Relaxed structures: Pm-3m SrTiO3(110) on F-43m BeTe(110)

1 cell of SrTiO3(110) on 1 of BeTe(110), with [001] along [1-10]; the film is strained by +2.3% and +2.3% in the plane and −1.2% along its normal. The learned potential PET-MAD placed the film on the substrate, for up to three pairs of terminations. DFT then relaxed up to 6 Å on each side of the interface, with the rest of the substrate held and the rest of the film rigid, and the same atoms of each slab alone.

The interface (10 Be, 21 O, 7 Sr, 10 Te and 7 Ti atoms), relaxed in r2SCAN+rVV10:
55
Lattice="3.9915 0 0 0 5.6448 0 0 0 51.2" pbc="T T F"
Te 0.005 1.301 6.52
Be 2.001 2.413 7.161
Be 0.002 0.013 8.601
Te 1.998 4.237 8.684
Te 0.002 1.399 10.649
Be 1.998 2.812 10.675
Be 0 0 12.645
Te 1.996 4.234 12.645
Te 0 1.411 14.641
Be 1.996 2.822 14.641
Be 0 0 16.637
Te 1.996 4.234 16.637
Te 0 1.411 18.632
Be 1.996 2.822 18.632
Te 1.998 4.233 20.607
Be 0.002 5.644 20.638
Te 0.004 1.41 22.626
Be 2 2.823 22.593
Te 1.996 4.179 24.582
Be 0 0.079 24.714
O 3.97 0.798 26.097
Sr 1.915 2.16 27.174
Ti 3.832 5.206 27.486
O 1.997 5.147 27.624
O 3.975 3.413 28.329
O 3.97 0.759 28.857
O 1.992 2.404 30.015
Ti 3.862 2.444 29.978
Sr 1.922 5.317 30.133
O 3.955 3.908 31.251
O 3.961 1.075 31.442
Sr 1.948 2.443 32.735
O 1.948 5.265 32.735
Ti 3.944 5.265 32.735
O 3.944 1.032 34.098
O 3.944 3.854 34.098
O 1.948 2.443 35.461
Ti 3.944 2.443 35.461
Sr 1.948 5.265 35.461
O 3.944 1.032 36.823
O 3.944 3.854 36.823
Sr 1.948 2.443 38.186
O 1.948 5.265 38.186
Ti 3.944 5.265 38.186
O 3.944 1.032 39.548
O 3.944 3.854 39.548
O 1.945 2.43 40.908
Ti 3.959 2.507 40.919
Sr 1.955 5.309 40.879
O 3.947 0.825 42.101
O 3.943 3.605 42.429
Sr 1.952 2.514 43.623
Ti 3.954 5.542 43.639
O 1.947 5.117 43.704
O 3.945 1.288 44.679

The strained slab of Pm-3m SrTiO3(110) alone (21 O, 7 Sr and 7 Ti atoms), relaxed in r2SCAN+rVV10:
35
Lattice="3.9915 0 0 0 5.6448 0 0 0 32" pbc="T T F"
O 3.946 1.207 6.801
Sr 1.944 2.443 7.813
O 1.957 5.08 7.806
Ti 3.939 5.473 7.859
O 3.954 3.538 8.978
O 3.95 0.77 9.398
O 1.974 2.399 10.534
Ti 3.887 2.485 10.522
Sr 1.936 5.282 10.587
O 3.952 3.894 11.818
O 3.957 1.063 11.973
Sr 1.95 2.459 13.262
O 1.95 5.281 13.262
Ti 3.946 5.281 13.262
O 3.946 1.048 14.625
O 3.946 3.87 14.625
O 1.95 2.459 15.987
Ti 3.946 2.459 15.987
Sr 1.95 5.281 15.987
O 3.946 1.048 17.35
O 3.946 3.87 17.35
Sr 1.95 2.459 18.713
O 1.95 5.281 18.713
Ti 3.946 5.281 18.713
O 3.946 1.048 20.075
O 3.946 3.87 20.075
O 1.947 2.446 21.435
Ti 3.961 2.523 21.445
Sr 1.957 5.325 21.406
O 3.95 0.841 22.628
O 3.945 3.621 22.956
Sr 1.954 2.529 24.149
O 1.949 5.133 24.231
Ti 3.956 5.557 24.166
O 3.947 1.304 25.206
